Relaxed surfaces of LaAsSe4Sr4 (P42/m)

Miller indices refer to the conventional cell with roughly a = 14.0 Å, c = 6.2 Å. A slab's termination, or an adsorbate's site, needn't be the most stable one. Unless it was free, the lattice is the bulk crystal's, which may come from another functional.

A (120) slab (8 As, 8 La, 32 Se and 32 Sr atoms), relaxed in r2SCAN+rVV10:
80
Lattice="6.2193 0 0 0 31.1791 0 0 0 25.0557" pbc="T T F"
Se 0 4.632 7.811
Se 3.11 7.775 7.813
Se 0 10.903 7.827
Se 3.11 14.022 7.826
Se 0 17.151 7.802
Se 3.11 20.281 7.811
Se 0 23.406 7.83
Se 3.11 26.543 7.819
As 3.11 1.493 7.931
Sr 3.11 4.636 7.9
Sr 0 7.778 7.901
Sr 3.11 10.902 7.91
Sr 0 14.025 7.908
Sr 3.11 17.152 7.895
Sr 0 20.281 7.902
Sr 3.11 23.404 7.913
Sr 0 26.54 7.91
As 0 29.684 7.933
La 0 1.519 7.982
La 3.11 29.658 7.984
As 0 1.511 10.942
La 3.11 1.533 10.945
Sr 3.11 7.773 10.931
Sr 0 17.162 10.923
Sr 3.11 20.275 10.941
La 0 29.646 10.947
As 3.11 29.669 10.943
Se 3.11 4.65 10.997
Sr 0 4.652 10.961
Se 0 7.771 10.958
Sr 0 10.896 10.965
Se 3.11 10.895 10.988
Se 0 14.038 10.985
Sr 3.11 14.038 10.963
Se 3.11 17.161 10.954
Se 0 20.277 10.972
Sr 0 23.395 10.953
Se 3.11 23.398 10.98
Se 0 26.527 11.004
Sr 3.11 26.526 10.968
Sr 0 1.576 14.091
Se 3.11 1.577 14.068
Se 0 4.701 14.098
Sr 3.11 4.699 14.125
Sr 0 7.819 14.095
Se 3.11 7.822 14.059
La 3.11 10.939 14.111
As 0 10.961 14.114
La 0 14.005 14.108
As 3.11 13.982 14.113
Se 0 17.123 14.051
Sr 3.11 17.125 14.088
Sr 0 20.255 14.103
Se 3.11 20.253 14.076
Se 0 23.374 14.084
Sr 3.11 23.376 14.114
Sr 0 26.489 14.133
Se 3.11 26.49 14.102
Se 0 29.613 14.071
Sr 3.11 29.613 14.093
Sr 3.11 1.57 17.145
La 0 10.953 17.074
As 3.11 10.979 17.125
As 0 13.967 17.123
La 3.11 13.993 17.072
Sr 0 17.111 17.146
Sr 3.11 20.247 17.142
Sr 0 29.626 17.148
Se 0 1.568 17.229
Sr 0 4.694 17.155
Se 3.11 4.697 17.242
Se 0 7.84 17.245
Sr 3.11 7.835 17.156
Se 3.11 17.108 17.236
Se 0 20.244 17.226
Sr 0 23.37 17.154
Se 3.11 23.37 17.245
Sr 3.11 26.499 17.16
Se 3.11 29.629 17.23
Se 0 26.5 17.254

A (120) slab (8 As, 8 La, 32 Se and 32 Sr atoms), relaxed in r2SCAN+rVV10:
80
Lattice="6.2193 0 0 0 31.1791 0 0 0 25.0932" pbc="T T F"
Se 0 7.758 7.821
Se 3.11 17.162 7.801
Se 0 20.284 7.822
Se 3.11 23.41 7.827
As 0 1.473 7.863
Sr 0 4.618 7.941
Se 3.11 4.615 7.875
Sr 3.11 7.759 7.923
Se 3.11 10.885 7.896
Se 0 14.035 7.888
Sr 0 17.163 7.901
Sr 3.11 20.279 7.908
Sr 0 23.406 7.912
Se 0 26.562 7.857
Sr 3.11 26.566 7.919
As 3.11 29.71 7.851
La 3.11 1.497 7.979
Sr 0 10.884 7.964
Sr 3.11 14.035 7.957
La 0 29.691 7.967
Sr 3.11 17.119 10.943
Sr 0 20.255 10.948
Sr 3.11 23.38 10.944
Sr 0 1.585 10.984
Se 3.11 1.578 10.989
Se 0 4.702 11.032
Sr 3.11 4.701 10.997
Sr 0 7.819 10.963
Se 3.11 7.82 10.99
La 3.11 10.945 11.011
As 0 10.959 11.049
La 0 13.994 11.004
As 3.11 13.981 11.041
Se 0 17.121 10.969
Se 3.11 20.258 10.977
Se 0 23.383 10.982
Sr 0 26.487 10.97
Se 3.11 26.482 11.011
Se 0 29.607 10.978
Sr 3.11 29.606 10.973
As 0 13.984 14.044
Se 0 1.56 14.111
Sr 3.11 1.564 14.15
Sr 0 4.689 14.145
Se 3.11 4.685 14.116
Se 0 7.822 14.125
Sr 3.11 7.824 14.15
La 0 10.949 14.089
As 3.11 10.962 14.052
La 3.11 13.998 14.082
Sr 0 17.124 14.13
Se 3.11 17.123 14.103
Se 0 20.242 14.061
Sr 3.11 20.242 14.096
Sr 0 23.358 14.109
Se 3.11 23.366 14.104
Se 0 26.515 14.115
Sr 3.11 26.516 14.12
Sr 0 29.636 14.123
Se 3.11 29.64 14.082
Sr 3.11 10.908 17.136
Sr 0 14.059 17.129
La 3.11 23.446 17.114
La 0 26.432 17.126
Sr 0 1.537 17.182
Sr 3.11 4.664 17.185
Sr 0 7.78 17.192
Se 0 10.908 17.205
Se 3.11 14.059 17.197
Sr 3.11 17.185 17.171
Sr 0 20.325 17.152
Se 3.11 20.328 17.218
As 0 23.47 17.23
As 3.11 26.413 17.242
Se 0 29.56 17.237
Sr 3.11 29.557 17.175
Se 3.11 1.533 17.267
Se 0 4.659 17.271
Se 3.11 7.781 17.292
Se 0 17.186 17.272

A (001) slab (8 As, 8 La, 32 Se and 32 Sr atoms), relaxed in r2SCAN+rVV10:
80
Lattice="13.9437 0 0 0 13.9437 0 0 0 24.9689" pbc="T T F"
Se 6.3 2.096 7.782
Se 10.507 3.483 7.775
Se 0.668 4.848 7.773
Se 4.877 6.266 7.78
Se 9.066 7.678 7.78
Se 13.276 9.096 7.773
Se 3.437 10.461 7.775
Se 7.643 11.848 7.782
As 1.995 0.665 7.905
Sr 9.092 0.675 7.853
Sr 3.481 3.447 7.856
Sr 7.677 4.88 7.867
Sr 11.851 6.294 7.873
Sr 2.093 7.65 7.873
Sr 6.267 9.064 7.867
Sr 10.463 10.497 7.856
Sr 4.852 13.268 7.853
As 11.948 13.278 7.905
La 13.268 2.025 7.976
La 0.675 11.919 7.976
La 2.072 0.691 10.937
Se 9.076 0.678 10.937
As 13.266 2.033 10.942
Sr 6.295 2.095 10.901
Se 3.494 3.462 10.938
Sr 10.476 3.49 10.907
Sr 0.686 4.87 10.908
Se 7.679 4.882 10.933
Sr 4.882 6.266 10.903
Se 11.848 6.299 10.935
Se 2.096 7.645 10.935
Sr 9.061 7.678 10.903
Se 6.265 9.062 10.933
Sr 13.258 9.074 10.908
Sr 3.468 10.453 10.907
Se 10.45 10.482 10.938
Sr 7.648 11.849 10.901
As 0.678 11.911 10.942
Se 4.868 13.265 10.937
La 11.871 13.253 10.937
As 2.033 0.678 14.027
Se 6.299 2.096 14.034
La 13.253 2.072 14.032
Se 10.482 3.494 14.031
Se 0.678 4.868 14.032
Se 4.882 6.265 14.036
Se 9.062 7.679 14.036
Se 13.265 9.076 14.032
Se 3.462 10.45 14.031
Se 7.645 11.848 14.034
La 0.691 11.871 14.032
As 11.911 13.266 14.027
Sr 9.074 0.686 14.061
Sr 3.49 3.468 14.061
Sr 7.678 4.882 14.065
Sr 11.849 6.295 14.068
Sr 2.095 7.648 14.068
Sr 6.266 9.061 14.065
Sr 10.453 10.476 14.061
Sr 4.87 13.258 14.061
La 2.025 0.675 16.993
La 11.919 13.268 16.993
As 13.278 1.995 17.064
Sr 6.294 2.093 17.096
Sr 10.497 3.481 17.113
Sr 0.675 4.852 17.116
Sr 4.88 6.267 17.102
Sr 9.064 7.677 17.102
Sr 13.268 9.092 17.116
Sr 3.447 10.463 17.113
As 0.665 11.948 17.064
Sr 7.65 11.851 17.096
Se 9.096 0.668 17.196
Se 3.483 3.437 17.194
Se 7.678 4.877 17.189
Se 11.848 6.3 17.187
Se 2.096 7.643 17.187
Se 6.266 9.066 17.189
Se 10.461 10.507 17.194
Se 4.848 13.276 17.196

A (130) slab (12 As, 12 La, 48 Se and 48 Sr atoms), relaxed in r2SCAN+rVV10:
120
Lattice="6.2193 0 0 0 44.0939 0 0 0 28.8997" pbc="T T F"
Se 0 30.597 7.763
Sr 3.11 30.529 7.88
Se 3.11 5.534 8.184
Sr 0 5.43 8.306
As 3.11 27.6 8.43
La 0 27.667 8.461
Se 0 2.507 8.737
Sr 3.11 2.56 8.806
As 0 24.68 8.842
La 3.11 24.663 8.895
Se 3.11 43.585 9.108
Sr 0 21.607 9.24
Se 3.11 21.594 9.152
Sr 0 43.59 9.218
Se 0 18.526 9.583
Se 0 40.541 9.625
Sr 3.11 18.534 9.668
Sr 3.11 40.561 9.694
Se 3.11 15.458 9.99
Sr 0 15.474 10.081
Sr 0 37.48 10.142
Se 3.11 37.475 10.07
Se 0 12.391 10.41
Se 0 34.416 10.448
Sr 3.11 12.401 10.505
Sr 3.11 34.454 10.566
Sr 0 31.322 10.801
Se 3.11 31.316 10.849
Se 3.11 9.339 10.884
Sr 0 9.375 10.975
Se 0 6.233 11.248
Sr 3.11 6.242 11.188
As 0 28.16 11.389
La 3.11 28.161 11.405
Sr 0 3.08 11.825
Se 3.11 3.094 11.83
La 0 25.134 11.815
As 3.11 25.158 11.814
Se 0 44.062 12.246
Sr 3.11 44.061 12.216
Se 0 22.059 12.303
Sr 3.11 22.052 12.272
Sr 0 18.963 12.678
Se 3.11 18.968 12.703
La 0 40.971 12.717
As 3.11 40.964 12.75
Se 0 15.89 13.121
Sr 3.11 15.884 13.095
As 0 37.974 13.185
La 3.11 37.96 13.155
Sr 0 12.814 13.508
Se 3.11 12.813 13.534
Sr 0 34.845 13.539
Se 3.11 34.853 13.573
Se 0 9.723 13.996
Sr 3.11 9.714 13.969
Sr 3.11 31.744 14.002
Se 0 31.752 13.987
Sr 0 6.599 14.421
Se 3.11 6.602 14.407
Sr 0 28.676 14.479
Se 3.11 28.673 14.492
Se 0 3.524 14.912
Sr 3.11 3.531 14.897
Se 0 25.552 14.904
Sr 3.11 25.561 14.931
Se 3.11 0.422 15.327
Sr 0 0.43 15.361
Sr 0 22.461 15.391
Se 3.11 22.462 15.366
As 0 41.395 15.715
La 3.11 41.409 15.745
Se 0 19.385 15.778
Sr 3.11 19.392 15.805
As 3.11 38.405 16.15
Sr 0 16.312 16.221
Se 3.11 16.307 16.197
La 0 38.398 16.183
Se 0 13.216 16.597
Sr 3.11 13.224 16.628
Se 0 35.307 16.654
Sr 3.11 35.308 16.684
La 0 10.141 17.084
As 3.11 10.117 17.086
Sr 0 32.195 17.075
Se 3.11 32.181 17.07
As 0 7.115 17.51
La 3.11 7.115 17.495
Se 0 29.042 17.652
Sr 3.11 29.033 17.712
Sr 0 25.9 17.924
Se 3.11 25.936 18.015
Sr 0 3.953 18.098
Se 3.11 3.96 18.05
Sr 3.11 0.821 18.333
Sr 3.11 22.874 18.394
Se 0 0.859 18.451
Se 0 22.884 18.49
Sr 0 19.801 18.818
Sr 0 41.89 18.758
Se 3.11 41.894 18.829
Se 3.11 19.817 18.91
Sr 3.11 16.741 19.231
Sr 3.11 38.808 19.206
Se 0 16.75 19.317
Se 0 38.828 19.274
Sr 0 13.669 19.66
Se 3.11 13.682 19.748
Sr 0 35.78 19.682
Se 3.11 35.784 19.791
La 3.11 10.612 20.005
As 0 10.596 20.058
Sr 3.11 32.715 20.094
Se 0 32.768 20.163
La 0 7.609 20.438
As 3.11 7.676 20.47
Sr 0 29.845 20.594
Se 3.11 29.741 20.715
Sr 3.11 4.746 21.02
Se 0 4.678 21.137

A (100) slab (4 As, 4 La, 16 Se and 16 Sr atoms), relaxed in r2SCAN+rVV10:
40
Lattice="6.2193 0 0 0 13.9437 0 0 0 31.0053" pbc="T T F"
Se 0 4.769 7.856
Sr 3.11 4.717 8.014
Se 3.11 1.988 9.21
Sr 0 2.059 9.271
Sr 0 6.087 10.596
Se 3.11 6.196 10.601
Se 0 13.243 10.649
Sr 3.11 13.265 10.724
Sr 3.11 3.428 12.041
Se 0 3.415 12.051
Sr 0 10.548 12.123
Se 3.11 10.496 12.059
Se 0 7.657 13.31
Sr 3.11 7.67 13.311
La 0 0.657 13.455
As 3.11 0.66 13.495
Sr 0 4.89 14.838
Se 3.11 4.895 14.841
La 3.11 11.873 14.827
As 0 11.905 14.856
As 0 2.039 16.149
La 3.11 2.071 16.178
Se 3.11 9.049 16.164
Sr 0 9.054 16.168
La 0 13.286 17.55
As 3.11 13.284 17.511
Se 0 6.287 17.695
Sr 3.11 6.273 17.694
Sr 0 3.396 18.882
Se 3.11 3.448 18.946
Se 0 10.529 18.954
Sr 3.11 10.516 18.964
Sr 3.11 0.679 20.281
Se 0 0.701 20.357
Se 3.11 7.747 20.404
Sr 0 7.857 20.409
Sr 0 11.884 21.734
Se 3.11 11.956 21.795
Sr 3.11 9.227 22.992
Se 0 9.175 23.149
